Relaxed surfaces of CaLu2O4 (P4122)

Miller indices refer to the conventional cell with roughly a = 6.6 Å, c = 9.3 Å. A slab's termination, or an adsorbate's site, needn't be the most stable one. Unless it was free, the lattice is the bulk crystal's, which may come from another functional.

A (001) slab (16 Ca, 32 Lu and 64 O atoms), relaxed in r2SCAN with the first 58 atoms held:
112
Lattice="6.6258 0 0 0 13.2517 0 0 0 33.9118" pbc="T T F"
Lu 4.931 4.931 12.288
Lu 4.931 11.557 12.288
O 1.732 3.221 13.343
O 1.732 9.846 13.343
O 4.888 0.075 13.437
O 4.888 6.701 13.437
O 1.738 0.075 13.472
Ca 0 1.616 13.455
Lu 3.313 1.615 13.455
O 1.738 6.701 13.472
Ca 0 8.242 13.455
Lu 3.313 8.241 13.455
O 4.894 3.221 13.567
O 4.894 9.846 13.567
Lu 1.695 4.931 14.622
Lu 1.695 11.557 14.622
O 3.405 1.732 15.677
O 3.405 8.358 15.677
Ca 5.01 0 15.789
O 6.551 1.738 15.806
Lu 5.01 3.313 15.789
O 6.551 4.888 15.771
Ca 5.01 6.626 15.789
O 6.551 8.364 15.806
Lu 5.01 9.939 15.789
O 6.551 11.514 15.771
O 3.405 4.894 15.901
O 3.405 11.52 15.901
Lu 1.695 1.695 16.956
Lu 1.695 8.321 16.956
O 4.894 3.405 18.011
O 4.894 10.031 18.011
Ca 0 5.01 18.123
Lu 3.313 5.01 18.123
O 1.738 6.551 18.105
O 4.888 6.551 18.14
Ca 0 11.636 18.123
Lu 3.313 11.636 18.123
O 1.738 13.177 18.105
O 4.888 13.177 18.14
O 1.732 3.405 18.235
O 1.732 10.031 18.235
Lu 4.931 1.695 19.29
Lu 4.931 8.321 19.29
O 3.221 4.894 20.345
O 3.221 11.52 20.345
O 0.075 1.738 20.439
O 0.075 8.364 20.439
Ca 1.616 0 20.457
Lu 1.615 3.313 20.457
O 0.075 4.888 20.474
Ca 1.616 6.626 20.457
Lu 1.615 9.939 20.457
O 0.075 11.514 20.474
O 3.221 1.732 20.569
O 3.221 8.358 20.569
Lu 4.931 4.931 21.624
Lu 4.931 11.557 21.624
Lu 2.812 8.259 8.577
O 4.606 9.796 8.625
Ca 6.552 5.005 8.743
Ca 6.563 11.568 8.689
O 4.88 3.497 8.768
O 1.698 6.549 8.77
O 4.634 6.759 8.766
O 1.672 12.81 8.842
Lu 3.322 4.889 8.926
O 1.649 9.937 8.924
Lu 3.348 11.672 8.924
O 4.899 13.075 8.903
O 1.652 3.675 8.985
Lu 4.884 1.696 9.868
Lu 5.253 8.334 9.998
O 3.261 8.343 10.914
Ca 1.532 0.04 11.005
Lu 1.54 3.264 11.047
O 3.228 4.898 11.047
O 6.619 1.745 11.119
O 0.023 4.953 11.108
O 0 11.413 11.072
O 3.219 11.513 11.053
O 3.177 1.73 11.213
Ca 1.628 6.527 11.174
O 0.268 8.319 11.236
Lu 1.611 10.007 11.151
Ca 6.583 8.296 22.731
O 1.749 9.883 22.66
O 1.759 0.002 22.814
O 4.898 0.025 22.83
Lu 3.315 1.522 22.772
Ca 6.601 1.512 22.756
O 1.698 3.033 22.751
O 4.881 6.694 22.752
Lu 3.327 8.286 22.763
O 4.903 3.219 22.863
O 1.699 6.883 22.905
O 4.906 9.862 22.928
Lu 1.732 11.511 24.063
Lu 1.624 3.359 24.841
Lu 4.949 3.453 24.941
O 3.399 1.968 24.952
Lu 1.617 6.703 24.962
O 3.379 8.132 24.972
O 6.497 2.011 25.061
Ca 4.943 6.534 25.066
O 6.521 8.108 25.072
Lu 5.022 9.934 25.052
O 6.495 11.468 25.066
O 0.082 4.962 25.174
O 3.537 11.466 25.174
Ca 5.019 13.202 25.166
O 3.173 4.946 25.265

A (210) slab (16 Ca, 32 Lu and 64 O atoms), relaxed in r2SCAN:
112
Lattice="9.3359 0 0 0 14.8158 0 0 0 27.1649" pbc="T T F"
Ca 6.907 0.897 7.749
O 4.612 0.692 7.804
O 9.088 0.966 7.89
O 6.849 3.092 8.303
O 2.554 11.831 8.294
Ca 4.44 10.611 8.401
O 6.607 10.647 8.448
Lu 4.529 2.743 8.521
Lu 0.045 2.933 8.613
O 2.301 3.145 8.58
Lu 3.399 13.859 8.57
O 9.313 5.131 8.953
O 4.601 4.872 9.155
Lu 6.903 5.088 9.324
Lu 2.376 5.212 9.304
Lu 7.042 12.462 9.34
O 4.883 12.716 9.431
O 9.155 12.651 9.427
Ca 0.06 7.339 9.821
O 2.337 7.269 9.831
O 7.095 14.691 9.785
Lu 0.007 14.769 9.778
Lu 1.241 11.265 9.873
O 7.115 7.166 9.972
O 2.23 14.729 10.057
Ca 6.918 9.458 10.32
O 0.138 2.053 10.482
O 4.632 2.204 10.537
O 4.489 9.771 10.513
O 0.036 9.539 10.552
Ca 2.36 2.181 10.772
Lu 5.799 0.615 11.316
O 2.29 4.518 11.277
O 6.804 4.68 11.347
O 6.857 11.769 11.314
Lu 3.461 8.125 11.369
Ca 4.568 4.413 11.491
Lu 4.63 11.791 11.46
O 2.411 11.96 11.514
O 0.085 14.171 12.008
Lu 6.945 6.718 12.142
O 9.204 6.805 12.099
O 4.524 13.928 12.158
Lu 2.289 14.077 12.219
O 4.712 6.654 12.293
Ca 9.275 1.55 12.724
O 7.057 8.844 12.706
Lu 9.305 8.968 12.687
Lu 8.179 12.621 12.754
O 2.328 1.377 12.877
O 6.937 1.452 12.873
Lu 1.119 5.274 12.876
O 2.189 8.863 12.921
Ca 6.975 3.702 13.446
O 9.307 11.012 13.49
O 4.626 11.103 13.523
O 9.294 3.713 13.642
O 4.639 3.804 13.675
Ca 2.307 11.114 13.719
O 6.857 5.952 14.244
Lu 5.787 9.542 14.289
O 2.269 13.363 14.292
O 6.996 13.439 14.288
Lu 3.511 2.195 14.411
Ca 4.608 13.266 14.441
Lu 4.637 5.848 14.477
O 2.389 5.972 14.459
Lu 6.957 0.738 14.946
O 0.044 8.162 14.872
O 9.192 0.888 15.007
Lu 2.278 8.097 15.023
O 4.536 8.011 15.066
O 4.753 0.645 15.157
O 7.079 2.856 15.651
Lu 9.297 3.025 15.705
Ca 9.235 10.402 15.673
Lu 8.129 6.691 15.796
O 2.136 10.136 15.818
Lu 1.131 14.201 15.849
O 2.189 3.047 15.851
O 6.958 10.298 15.888
Ca 7.028 12.635 16.393
O 4.704 5.276 16.613
O 9.3 12.612 16.628
O 9.157 5.045 16.652
O 4.806 12.763 16.683
Ca 2.25 5.358 16.845
O 6.898 0.087 17.108
O 2.447 7.649 17.192
Lu 5.909 3.551 17.292
Ca 4.728 7.477 17.344
O 7.005 7.546 17.334
Lu 4.674 0.047 17.386
O 2.427 0.125 17.38
O 0.215 2.1 17.734
O 4.487 2.165 17.738
Lu 2.374 2.354 17.825
Lu 2.235 9.728 17.841
Lu 7.044 9.604 17.861
O 9.269 9.944 18.009
O 4.645 9.684 18.211
Lu 8.067 0.957 18.595
O 6.969 11.671 18.585
Lu 4.713 11.883 18.552
Lu 9.197 12.073 18.644
O 1.939 4.169 18.717
Ca 9.108 4.205 18.764
O 7.222 2.984 18.871
O 2.182 11.723 18.862
O 4.421 13.849 19.275
Ca 2.239 13.919 19.416
O 9.28 14.124 19.361

A (001) slab (8 Ca, 16 Lu and 32 O atoms), relaxed in r2SCAN with the first 34 atoms held:
56
Lattice="6.6258 0 0 0 6.6258 0 0 0 34.0062" pbc="T T F"
O 4.894 3.405 12.158
Ca 0 5.01 12.27
Lu 3.313 5.01 12.27
O 1.738 6.551 12.253
O 4.888 6.551 12.288
O 1.732 3.405 12.382
Lu 4.931 1.695 13.437
O 3.221 4.894 14.492
Ca 1.616 0 14.604
O 0.075 1.738 14.587
Lu 1.615 3.313 14.604
O 0.075 4.888 14.622
O 3.221 1.732 14.716
Lu 4.931 4.931 15.771
O 1.732 3.221 16.826
O 4.888 0.075 16.921
Ca 0 1.616 16.938
Lu 3.313 1.615 16.938
O 1.738 0.075 16.956
O 4.894 3.221 17.05
Lu 1.695 4.931 18.105
O 3.405 1.732 19.16
Ca 5.01 0 19.272
O 6.551 1.738 19.29
Lu 5.01 3.313 19.272
O 6.551 4.888 19.255
O 3.405 4.894 19.384
Lu 1.695 1.695 20.439
O 4.894 3.405 21.494
Ca 0 5.01 21.606
Lu 3.313 5.01 21.606
O 1.738 6.551 21.589
O 4.888 6.551 21.624
O 1.732 3.405 21.718
O 1.625 0.319 8.874
Lu 1.67 5.046 9.045
O 3.532 1.902 9.803
Ca 5.004 0.162 9.917
O 6.442 4.939 9.92
O 6.425 1.86 10.134
Lu 4.992 3.319 10.075
O 3.473 4.97 10.074
Lu 1.719 1.523 10.81
Lu 4.974 1.703 22.714
Ca 1.632 0.087 23.803
O 3.179 4.955 23.879
O 0.061 1.74 23.963
O 3.268 1.756 23.993
Lu 1.58 3.369 23.992
O 0.12 4.987 23.997
Lu 4.936 5.067 25.114
Lu 3.547 1.871 26.076
O 1.722 2.804 26.105
O 4.839 0.183 26.258
Ca 6.518 1.747 26.315
O 4.966 3.318 26.258

A (110) slab (12 Ca, 24 Lu and 48 O atoms), relaxed in r2SCAN with the first 30 atoms held:
84
Lattice="9.3359 0 0 0 9.3704 0 0 0 29.2955" pbc="T T F"
Lu 1.167 2.397 12.305
Lu 5.835 6.973 12.305
Ca 7.002 1.143 13.448
O 6.89 3.502 13.358
O 0.112 5.868 13.358
Ca 0 8.228 13.448
O 4.65 1.282 13.481
Lu 4.668 3.485 13.505
O 2.446 3.633 13.488
O 4.556 5.738 13.488
Lu 2.334 5.885 13.505
O 2.351 8.089 13.481
O 0.018 1.176 13.587
O 6.984 8.195 13.587
Lu 8.169 4.685 14.593
Lu 3.501 0 14.702
O 4.685 3.509 15.709
O 2.316 5.861 15.709
O 7.114 1.053 15.807
Lu 0 1.2 15.79
O 9.318 3.403 15.815
Ca 2.334 3.542 15.848
Ca 4.668 5.828 15.848
O 7.019 5.967 15.815
Lu 7.002 8.17 15.79
O 9.224 8.318 15.807
O 2.222 1.183 15.938
O 4.78 8.187 15.938
Lu 5.835 2.288 16.99
Lu 1.167 7.082 16.99
O 0.213 0.729 8.536
Lu 0.497 7.825 8.564
Ca 0.053 3.488 8.693
Ca 6.898 5.732 8.735
O 6.973 8.099 8.668
O 2.478 8.234 8.81
O 4.44 0.835 8.916
Lu 2.399 1.226 8.923
O 2.292 3.326 8.855
O 9.298 5.81 8.853
O 4.675 5.957 8.861
Lu 4.751 8.113 8.91
O 7.245 3.561 8.986
Lu 7.884 0.237 9.77
Lu 3.472 4.673 9.949
O 0.011 8.086 10.669
O 2.286 1.139 11.04
Lu 6.962 3.512 11.043
O 4.715 8.199 11.033
Ca 4.651 1.195 11.137
O 9.255 3.6 11.094
O 7.126 5.769 11.138
Lu 9.323 5.781 11.085
O 6.934 1.339 11.222
Ca 2.419 8.204 11.194
O 4.744 3.539 11.256
O 2.2 5.883 11.257
O 0.077 1.146 18.039
O 6.868 8.172 18.038
O 2.266 3.346 18.073
Ca 7.087 5.851 18.101
O 4.587 1.086 18.202
Ca 9.319 3.49 18.158
O 2.458 8.287 18.157
Lu 4.655 8.274 18.211
Lu 2.294 1.173 18.253
O 6.954 3.546 18.255
O 0.047 5.856 18.262
O 4.679 5.97 18.626
Lu 8.14 0.012 19.347
Lu 3.216 4.448 19.526
O 2.577 1.124 20.309
O 6.96 1.36 20.441
Lu 7.066 3.459 20.372
O 9.108 3.85 20.38
Lu 0.083 5.942 20.386
O 0.007 8.098 20.434
O 4.63 8.245 20.442
O 7.146 5.821 20.486
Ca 4.721 1.197 20.603
O 2.305 5.956 20.627
Ca 2.23 8.323 20.561
Lu 5.165 6.23 20.731
O 4.881 3.956 20.76

A (100) slab (8 Ca, 16 Lu and 32 O atoms), relaxed in r2SCAN:
56
Lattice="6.6258 0 0 0 9.3359 0 0 0 28.6416" pbc="T T F"
Ca 4.689 4.489 7.831
O 4.72 6.663 7.946
O 3.514 2.6 8.24
O 6.498 4.384 9.213
Ca 6.495 7.149 9.171
O 6.508 0.091 9.432
Lu 4.697 1.25 9.435
Lu 1.859 3.389 9.406
Lu 3.422 7.082 9.525
O 3.222 9.183 9.638
O 3.242 4.913 9.666
O 1.573 7.121 10.803
Lu 1.471 0.038 10.91
O 4.962 6.893 10.946
Lu 5.065 4.633 11.015
O 1.731 2.234 11.137
O 4.87 2.455 11.179
O 6.582 4.676 12.549
Lu 1.713 5.84 12.545
O 0.052 0.016 12.612
O 3.171 0.116 12.607
O 3.444 4.566 12.595
Lu 4.914 8.23 12.64
Lu 3.303 2.322 12.758
Ca 6.616 2.329 12.754
O 4.88 2.302 14.308
O 1.719 2.368 14.273
Ca 5.018 4.664 14.335
O 1.746 6.97 14.333
Ca 1.607 9.332 14.307
O 4.907 7.036 14.369
Ca 0.01 6.997 15.888
Lu 3.323 6.99 15.884
Lu 1.712 3.562 16.002
O 6.573 4.684 16.029
O 3.455 4.784 16.035
O 3.181 9.234 16.046
O 0.044 0.008 16.093
Lu 4.913 1.172 16.097
O 4.895 6.902 17.504
O 1.756 7.123 17.463
Lu 1.561 9.301 17.627
O 1.663 2.225 17.696
Lu 5.155 4.706 17.732
O 5.053 2.453 17.839
O 3.384 0.245 18.976
O 3.404 4.515 19.003
Lu 3.203 2.414 19.117
O 0.118 4.759 19.21
Lu 1.929 5.918 19.207
Lu 4.767 8.057 19.236
O 0.128 9.052 19.428
Ca 0.131 2.481 19.471
O 3.112 7.268 20.401
O 1.906 1.996 20.696
Ca 1.937 9.157 20.81

A (110) slab (24 Ca, 48 Lu and 96 O atoms), relaxed in r2SCAN with the first 60 atoms held:
168
Lattice="9.3704 0 0 0 18.6718 0 0 0 29.2955" pbc="T T F"
Lu 6.973 3.501 12.305
Lu 2.397 8.169 12.305
Lu 6.973 12.837 12.305
Lu 2.397 17.505 12.305
Ca 8.228 0 13.448
Ca 1.143 2.334 13.448
O 3.502 2.446 13.358
O 5.868 9.224 13.358
Ca 8.228 9.336 13.448
Ca 1.143 11.67 13.448
O 3.502 11.782 13.358
O 5.868 18.56 13.358
O 1.282 4.685 13.481
Lu 3.485 4.668 13.505
O 5.738 4.78 13.488
O 3.633 6.89 13.488
Lu 5.885 7.002 13.505
O 8.089 6.984 13.481
O 1.282 14.021 13.481
Lu 3.485 14.004 13.505
O 5.738 14.116 13.488
O 3.633 16.226 13.488
Lu 5.885 16.338 13.505
O 8.089 16.32 13.481
O 8.195 2.351 13.587
O 1.176 9.318 13.587
O 8.195 11.687 13.587
O 1.176 18.654 13.587
Lu 4.685 1.167 14.593
Lu 4.685 10.503 14.593
Lu 0 5.835 14.702
Lu 0 15.171 14.702
O 3.509 4.65 15.709
O 5.861 7.019 15.709
O 3.509 13.986 15.709
O 5.861 16.355 15.709
Lu 1.2 0 15.79
O 3.403 0.018 15.815
O 8.318 0.112 15.807
O 1.053 2.222 15.807
O 5.967 2.316 15.815
Lu 8.17 2.334 15.79
Ca 5.828 4.668 15.848
Ca 3.542 7.002 15.848
Lu 1.2 9.336 15.79
O 3.403 9.353 15.815
O 8.318 9.448 15.807
O 1.053 11.558 15.807
O 5.967 11.652 15.815
Lu 8.17 11.67 15.79
Ca 5.828 14.004 15.848
Ca 3.542 16.338 15.848
O 8.187 4.556 15.938
O 1.183 7.114 15.938
O 8.187 13.892 15.938
O 1.183 16.45 15.938
Lu 2.288 3.501 16.99
Lu 7.082 8.169 16.99
Lu 2.288 12.837 16.99
Lu 7.082 17.505 16.99
O 8.309 2.345 8.645
O 1.061 9.325 8.645
O 8.309 11.68 8.645
O 1.061 18.662 8.645
Ca 5.786 2.436 8.758
O 5.996 4.649 8.84
O 3.375 7.021 8.84
Ca 3.584 9.234 8.758
Ca 5.786 11.772 8.758
O 5.995 13.984 8.839
O 3.375 16.357 8.839
Ca 3.585 18.57 8.758
O 5.984 0.181 8.935
O 3.387 2.154 8.935
O 0.931 4.665 8.87
Lu 8.117 4.688 8.925
Lu 1.254 6.981 8.925
O 8.44 7.005 8.87
O 5.984 9.516 8.935
O 3.386 11.489 8.935
O 0.93 14.001 8.87
Lu 8.116 14.025 8.925
Lu 1.254 16.317 8.925
O 8.44 16.341 8.87
Lu 8.194 0 8.981
Lu 1.176 2.333 8.981
Lu 8.194 9.337 8.981
Lu 1.176 11.669 8.981
Lu 4.685 5.835 9.957
Lu 4.685 15.171 9.957
O 1.386 2.467 11.042
O 8.184 4.661 11.024
O 1.186 7.009 11.024
O 7.984 9.202 11.042
O 1.386 11.803 11.042
O 8.184 13.997 11.024
O 1.186 16.345 11.024
O 7.984 18.538 11.042
O 3.612 0.094 11.11
O 5.759 2.24 11.111
Lu 3.551 2.35 11.129
Lu 5.819 9.319 11.129
O 3.612 9.43 11.111
O 5.759 11.575 11.11
Lu 3.551 11.686 11.129
Lu 5.82 18.655 11.129
Ca 1.174 4.717 11.21
Ca 8.196 6.952 11.21
Ca 1.174 14.053 11.21
Ca 8.196 16.288 11.21
O 3.54 4.573 11.263
O 5.83 7.097 11.263
O 3.54 13.908 11.263
O 5.83 16.433 11.263
Ca 5.776 2.374 18.076
O 8.054 2.535 18.138
O 5.959 4.718 18.141
O 3.412 6.952 18.141
O 1.316 9.135 18.138
Ca 3.594 9.296 18.076
Ca 5.775 11.71 18.076
O 8.053 11.872 18.138
O 5.958 14.055 18.141
O 3.413 16.287 18.141
O 1.318 18.469 18.138
Ca 3.595 18.632 18.076
Lu 8.152 4.734 18.154
O 1.07 4.756 18.178
Lu 1.218 6.936 18.154
O 8.3 6.914 18.178
O 1.069 14.091 18.178
Lu 8.152 14.07 18.154
Lu 1.218 16.271 18.154
O 8.301 16.25 18.178
O 3.505 2.35 18.27
O 5.866 9.32 18.27
O 3.504 11.686 18.27
O 5.866 18.656 18.27
Lu 4.685 5.835 19.43
Lu 4.685 15.171 19.43
Lu 1.172 0.006 20.236
Lu 8.204 2.326 20.235
Lu 1.167 9.343 20.235
Lu 8.198 11.664 20.236
O 8.39 4.518 20.331
O 0.98 7.152 20.331
O 8.389 13.855 20.332
O 0.981 16.486 20.332
O 3.497 0.235 20.404
O 5.868 2.1 20.404
Lu 3.538 2.413 20.365
Lu 5.833 9.257 20.365
O 3.502 9.57 20.404
O 5.874 11.435 20.404
Lu 3.532 11.748 20.365
Lu 5.838 18.594 20.365
O 3.476 4.517 20.532
Ca 1.266 4.727 20.526
Ca 8.104 6.943 20.526
O 5.894 7.153 20.532
O 3.477 13.852 20.532
Ca 1.266 14.064 20.527
Ca 8.104 16.278 20.527
O 5.893 16.49 20.532
O 8.199 0.114 20.586
O 1.165 2.218 20.586
O 8.206 9.452 20.586
O 1.171 11.556 20.586

A (110) slab (24 Ca, 48 Lu and 96 O atoms), relaxed in r2SCAN:
168
Lattice="9.3704 0 0 0 18.6718 0 0 0 29.1866" pbc="T T F"
O 3.314 4.555 8.505
O 3.314 13.891 8.505
O 1.074 2.379 8.608
O 1.074 11.715 8.608
O 3.2 0.216 8.734
O 8.295 0.195 8.709
Ca 5.833 4.843 8.696
O 5.779 7.037 8.744
Ca 3.592 7.118 8.681
O 8.295 9.53 8.709
O 3.2 9.552 8.734
Ca 5.833 14.179 8.696
O 5.779 16.373 8.744
Ca 3.592 16.453 8.681
Lu 1.072 0.039 8.803
Lu 8.077 2.318 8.809
O 5.82 2.548 8.797
O 8.279 4.473 8.825
Lu 1.072 9.375 8.803
Lu 8.077 11.654 8.809
O 5.82 11.884 8.797
O 8.279 13.809 8.825
Lu 3.549 2.389 8.934
Lu 1.149 4.702 8.862
O 1.296 7.073 8.852
Lu 3.549 11.725 8.934
Lu 1.149 14.038 8.862
O 1.296 16.409 8.852
Lu 7.051 8.207 9.836
Lu 7.051 17.543 9.836
O 8.18 2.476 10.919
O 0.933 4.922 10.927
O 1.137 9.287 10.912
O 8.18 11.812 10.919
O 0.933 14.258 10.927
O 1.137 18.622 10.912
O 3.654 2.228 11.028
O 5.932 4.734 11.012
O 3.382 7.015 11.015
Ca 3.6 9.272 11.038
O 3.654 11.563 11.028
O 5.932 14.07 11.012
O 3.382 16.351 11.015
Ca 3.6 18.608 11.038
Ca 5.902 2.374 11.12
Lu 8.09 4.783 11.064
O 8.281 6.968 11.091
Lu 1.178 7.081 11.089
Ca 5.902 11.71 11.12
Lu 8.09 14.118 11.064
O 8.281 16.304 11.091
Lu 1.178 16.417 11.089
O 5.895 0.011 11.205
O 5.895 9.347 11.205
Lu 9.35 1.215 12.18
Lu 4.667 5.882 12.234
Lu 9.35 10.55 12.18
Lu 4.667 15.218 12.234
O 8.19 4.671 13.243
O 8.19 14.007 13.243
O 1.296 2.351 13.342
Lu 3.482 2.356 13.258
Ca 1.151 4.685 13.301
O 1.17 7.053 13.273
O 1.296 11.687 13.342
Lu 3.482 11.692 13.258
Ca 1.151 14.021 13.301
O 1.17 16.388 13.273
Lu 5.892 0.009 13.395
O 3.63 0.134 13.356
O 8.099 0.066 13.441
O 5.738 2.244 13.407
O 3.497 4.565 13.431
Ca 8.213 7.044 13.433
Lu 5.892 9.345 13.395
O 8.099 9.402 13.441
O 3.63 9.47 13.356
O 5.738 11.58 13.407
O 3.497 13.901 13.431
Ca 8.213 16.38 13.433
O 5.853 7.129 13.539
O 5.853 16.465 13.539
Lu 6.97 3.541 14.546
Lu 2.39 8.209 14.536
Lu 6.97 12.877 14.546
Lu 2.39 17.545 14.536
O 3.507 2.461 15.543
O 3.507 11.797 15.543
Ca 1.147 2.376 15.649
O 1.261 4.734 15.641
Ca 1.147 11.712 15.649
O 1.261 14.07 15.641
Lu 3.468 4.677 15.687
O 5.73 4.802 15.725
O 3.622 6.912 15.675
O 8.064 7.019 15.74
O 5.863 9.233 15.651
Lu 3.468 14.013 15.687
O 5.73 14.138 15.725
O 3.622 16.248 15.675
O 8.064 16.355 15.74
O 5.863 18.569 15.651
O 1.17 0.003 15.839
Ca 8.209 0.017 15.781
O 8.19 2.385 15.809
Lu 5.878 7.024 15.824
O 1.17 9.339 15.839
Ca 8.209 9.353 15.781
O 8.19 11.72 15.809
Lu 5.878 16.36 15.824
Lu 4.693 1.214 16.848
Lu 4.693 10.55 16.848
Lu 0.01 5.882 16.902
Lu 0.01 15.218 16.902
O 3.465 4.679 17.877
O 3.465 14.015 17.877
Lu 1.27 0.115 18.018
O 1.079 2.3 17.991
Lu 8.182 2.413 17.993
Ca 5.76 4.604 18.044
Ca 3.458 7.042 17.962
Lu 1.27 9.451 18.018
O 1.079 11.636 17.991
Lu 8.182 11.749 17.993
Ca 5.76 13.94 18.044
Ca 3.458 16.378 17.962
O 3.428 0.066 18.07
O 5.978 2.347 18.067
O 5.707 6.896 18.054
O 3.428 9.402 18.07
O 5.978 11.683 18.067
O 5.707 16.231 18.054
O 8.427 0.254 18.154
O 8.224 4.619 18.17
O 1.18 7.144 18.163
O 8.427 9.59 18.154
O 8.224 13.954 18.17
O 1.18 16.48 18.163
Lu 2.309 3.539 19.246
Lu 2.309 12.875 19.246
Lu 5.811 7.057 20.148
Lu 5.811 16.393 20.148
Lu 8.211 0.034 20.22
O 8.064 2.405 20.23
Lu 8.211 9.37 20.22
O 8.064 11.741 20.23
O 3.581 2.369 20.338
Lu 8.288 4.707 20.279
O 6.16 4.884 20.348
Lu 1.283 6.986 20.273
O 3.54 7.216 20.285
O 1.081 9.141 20.257
O 3.581 11.705 20.338
Lu 8.288 14.043 20.279
O 6.16 14.22 20.348
Lu 1.283 16.322 20.273
O 3.54 16.552 20.285
O 1.081 18.477 20.257
Ca 3.527 0.175 20.386
Ca 5.768 2.45 20.401
O 1.065 4.862 20.373
Ca 3.527 9.511 20.386
Ca 5.768 11.785 20.401
O 1.065 14.198 20.373
O 8.286 7.047 20.474
O 8.286 16.383 20.474
O 6.046 9.223 20.577
O 6.046 18.559 20.577
